Relaxed surfaces of InPt5Ag2 (P4/mmm)

Miller indices refer to the conventional cell with roughly a = 4.0 Å, c = 8.1 Å. A slab's termination, or an adsorbate's site, needn't be the most stable one. Unless it was free, the lattice is the bulk crystal's, which may come from another functional.

A (112) slab (8 Ag, 4 In and 20 Pt atoms), relaxed in r2SCAN:
32
Lattice="5.6794 0 0 0 9.8452 0 0 0 21.4079" pbc="T T F"
In 2.84 8.072 7.013
Ag 0 3.156 7.177
Ag 2.84 3.172 7.202
Pt 0 8.083 7.193
Pt 1.41 0.594 7.291
Pt 4.269 0.594 7.291
Pt 1.395 5.687 7.335
Pt 4.284 5.687 7.335
Ag 0 1.611 9.549
Ag 2.84 1.619 9.527
Pt 2.84 6.555 9.54
Pt 1.412 4.092 9.585
Pt 4.268 4.092 9.585
In 0 6.564 9.561
Pt 1.433 8.948 9.555
Pt 4.246 8.948 9.555
In 2.84 4.936 11.847
Pt 1.428 7.407 11.823
Pt 4.251 7.407 11.823
Ag 0 0.035 11.881
Ag 2.84 0.044 11.859
Pt 1.407 2.552 11.853
Pt 4.273 2.552 11.853
Pt 0 4.944 11.867
Pt 1.429 1.061 14.117
Pt 4.25 1.061 14.117
Pt 1.444 5.813 14.073
Pt 4.235 5.813 14.073
Pt 2.84 3.417 14.215
Ag 0 8.328 14.206
Ag 2.84 8.344 14.231
In 0 3.428 14.395

A (112) slab with H2O added as an adsorbate (16 Ag, 2 H, 8 In, 1 O and 40 Pt atoms), relaxed in r2SCAN with the first 32 atoms held:
67
Lattice="-11.3589 0 0 -5.6794 -9.8452 0 0 0 21.4079" pbc="T T F"
In -8.519 -1.774 5.763
In -2.84 -1.774 5.763
Ag -11.359 -6.689 5.927
Ag -5.679 -6.689 5.927
Pt -11.359 -1.763 5.943
Pt -5.679 -1.763 5.943
Pt -15.628 -9.252 6.041
Pt -12.769 -9.252 6.041
Pt -9.948 -9.252 6.041
Pt -7.09 -9.252 6.041
Ag -14.199 -6.673 5.952
Ag -8.519 -6.673 5.952
Pt -12.754 -4.158 6.085
Pt -9.963 -4.158 6.085
Pt -7.075 -4.158 6.085
Pt -4.284 -4.158 6.085
Ag -14.199 -8.226 8.277
Ag -11.359 -8.235 8.299
Ag -8.519 -8.226 8.277
Ag -5.679 -8.235 8.299
Pt -12.771 -5.753 8.335
Pt -9.947 -5.753 8.335
Pt -7.091 -5.753 8.335
Pt -4.268 -5.753 8.335
In -11.359 -3.282 8.311
Pt -8.519 -3.29 8.29
In -5.679 -3.282 8.311
Pt -2.84 -3.29 8.29
Pt -9.926 -0.897 8.305
Pt -7.112 -0.897 8.305
Pt -4.246 -0.897 8.305
Pt -1.433 -0.897 8.305
Ag -14.199 -9.803 10.609
Ag -11.359 -9.81 10.634
Ag -8.52 -9.804 10.607
Ag -5.68 -9.812 10.628
Pt -12.764 -7.296 10.602
Pt -9.95 -7.298 10.597
Pt -7.085 -7.29 10.605
Pt -4.278 -7.293 10.605
Pt -11.357 -4.908 10.618
In -8.519 -4.912 10.594
Pt -5.68 -4.909 10.621
In -2.841 -4.913 10.592
Pt -9.929 -2.443 10.572
Pt -7.106 -2.44 10.571
Pt -4.252 -2.441 10.57
Pt -1.429 -2.443 10.571
Pt -12.803 -4.036 12.815
Pt -9.91 -4.036 12.821
Pt -7.121 -4.043 12.82
Pt -4.239 -4.035 12.817
Pt -15.622 -8.778 12.863
Pt -12.792 -8.778 12.863
Pt -9.923 -8.777 12.864
Pt -7.106 -8.779 12.858
Ag -11.359 -1.518 12.949
Pt -14.206 -6.424 12.962
Pt -8.515 -6.422 12.976
Ag -8.518 -1.501 12.976
Ag -5.68 -1.519 12.951
Ag -2.84 -1.501 12.976
In -11.358 -6.416 13.153
In -5.665 -6.411 13.25
H -7.129 -6.439 15.569
O -6.175 -6.592 15.652
H -6.094 -7.53 15.868

A (112) slab with NH3 added as an adsorbate (16 Ag, 3 H, 8 In, 1 N and 40 Pt atoms), relaxed in r2SCAN with the first 32 atoms held:
68
Lattice="-11.3589 0 0 -5.6794 -9.8452 0 0 0 21.4079" pbc="T T F"
In -8.519 -1.774 5.763
In -2.84 -1.774 5.763
Ag -11.359 -6.689 5.927
Ag -5.679 -6.689 5.927
Pt -11.359 -1.763 5.943
Pt -5.679 -1.763 5.943
Pt -15.628 -9.252 6.041
Pt -12.769 -9.252 6.041
Pt -9.948 -9.252 6.041
Pt -7.09 -9.252 6.041
Ag -14.199 -6.673 5.952
Ag -8.519 -6.673 5.952
Pt -12.754 -4.158 6.085
Pt -9.963 -4.158 6.085
Pt -7.075 -4.158 6.085
Pt -4.284 -4.158 6.085
Ag -14.199 -8.226 8.277
Ag -11.359 -8.235 8.299
Ag -8.519 -8.226 8.277
Ag -5.679 -8.235 8.299
Pt -12.771 -5.753 8.335
Pt -9.947 -5.753 8.335
Pt -7.091 -5.753 8.335
Pt -4.268 -5.753 8.335
In -11.359 -3.282 8.311
Pt -8.519 -3.29 8.29
In -5.679 -3.282 8.311
Pt -2.84 -3.29 8.29
Pt -9.926 -0.897 8.305
Pt -7.112 -0.897 8.305
Pt -4.246 -0.897 8.305
Pt -1.433 -0.897 8.305
Ag -14.187 -9.797 10.626
Ag -11.358 -9.808 10.647
Ag -8.515 -9.811 10.605
Ag -5.677 -9.817 10.623
Pt -9.945 -7.306 10.604
Pt -7.084 -7.295 10.597
Pt -4.266 -7.303 10.611
In -14.19 -4.933 10.587
Pt -11.369 -4.921 10.61
In -8.519 -4.915 10.595
Pt -5.676 -4.909 10.616
Pt -9.934 -2.445 10.562
Pt -7.105 -2.441 10.566
Pt -4.244 -2.447 10.565
Pt -1.427 -2.448 10.569
Pt -12.751 -7.353 10.672
Pt -12.802 -4.038 12.815
Pt -9.919 -4.035 12.813
Pt -7.119 -4.03 12.816
Pt -4.231 -4.018 12.814
Pt -15.654 -8.786 12.869
Pt -9.87 -8.791 12.876
Pt -7.099 -8.781 12.862
Ag -11.361 -1.525 12.949
Ag -8.533 -1.535 12.94
Ag -5.66 -1.534 12.932
Pt -12.775 -8.775 12.98
Pt -14.225 -6.411 12.963
Pt -8.499 -6.416 12.975
Ag -2.829 -1.502 12.984
In -11.337 -6.415 13.094
In -5.678 -6.403 13.161
N -12.83 -9.185 15.13
H -7.573 -0.232 15.361
H -11.894 -9.161 15.518
H -13.387 -8.45 15.55
